Relaxed surfaces of BaCu2 (P6/mmm)

Miller indices refer to the conventional cell with roughly a = 4.5 Å, c = 4.2 Å. A slab's termination, or an adsorbate's site, needn't be the most stable one. Unless it was free, the lattice is the bulk crystal's, which may come from another functional.

A (0001) slab (8 Ba and 16 Cu atoms), relaxed in r2SCAN:
24
Lattice="4.3567 0 0 0 7.546 0 0 0 33.7145" pbc="T T F"
Ba 0 0 8.199
Cu 2.178 1.276 10.134
Cu 0 2.531 10.144
Cu 0 5.015 10.144
Cu 2.178 6.27 10.134
Ba 2.178 3.773 12.346
Ba 0 0 12.375
Cu 2.178 1.26 14.627
Cu 0 2.517 14.619
Cu 0 5.029 14.619
Cu 2.178 6.286 14.627
Ba 2.178 3.773 16.848
Ba 0 0 16.866
Cu 2.178 1.256 19.095
Cu 0 2.513 19.088
Cu 0 5.033 19.088
Cu 2.178 6.29 19.095
Ba 2.178 3.773 21.34
Ba 0 0 21.368
Cu 2.178 1.242 23.571
Cu 0 2.497 23.581
Cu 0 5.049 23.581
Cu 2.178 6.304 23.571
Ba 2.178 3.773 25.515

A (10-12) slab (16 Ba and 32 Cu atoms), relaxed in r2SCAN:
48
Lattice="4.3567 0 0 0 17.5499 0 0 0 31.2055" pbc="T T F"
Ba 0 0.346 7.969
Cu 0 11.699 8.838
Cu 0 3.274 8.915
Cu 2.178 2.285 9.286
Cu 2.178 10.871 9.305
Ba 2.178 5.676 9.787
Ba 2.178 14.146 9.809
Cu 2.178 17.534 10.298
Cu 2.178 8.826 10.577
Cu 0 16.456 10.933
Cu 0 7.769 11.115
Ba 0 2.265 11.83
Ba 0 11.026 11.81
Cu 0 5.573 12.309
Cu 0 14.358 12.342
Cu 2.178 4.501 12.993
Cu 2.178 13.295 13.043
Ba 2.178 16.592 13.623
Ba 2.178 7.778 13.678
Cu 2.178 11.129 14.349
Cu 2.178 2.351 14.371
Cu 0 1.272 15.009
Cu 0 10.041 14.983
Ba 0 4.571 15.601
Ba 0 13.347 15.604
Cu 0 7.877 16.223
Cu 0 16.646 16.196
Cu 2.178 15.568 16.835
Cu 2.178 6.789 16.856
Ba 2.178 10.14 17.528
Ba 2.178 1.326 17.582
Cu 2.178 4.623 18.162
Cu 2.178 13.417 18.213
Cu 0 3.56 18.863
Cu 0 12.345 18.897
Ba 0 6.892 19.396
Ba 0 15.653 19.375
Cu 0 10.15 20.09
Cu 0 1.463 20.273
Cu 2.178 9.092 20.628
Cu 2.178 0.385 20.907
Ba 2.178 3.773 21.397
Ba 2.178 12.242 21.418
Cu 2.178 7.047 21.901
Cu 2.178 15.633 21.92
Cu 0 14.644 22.29
Cu 0 6.219 22.368
Ba 0 0.022 23.237
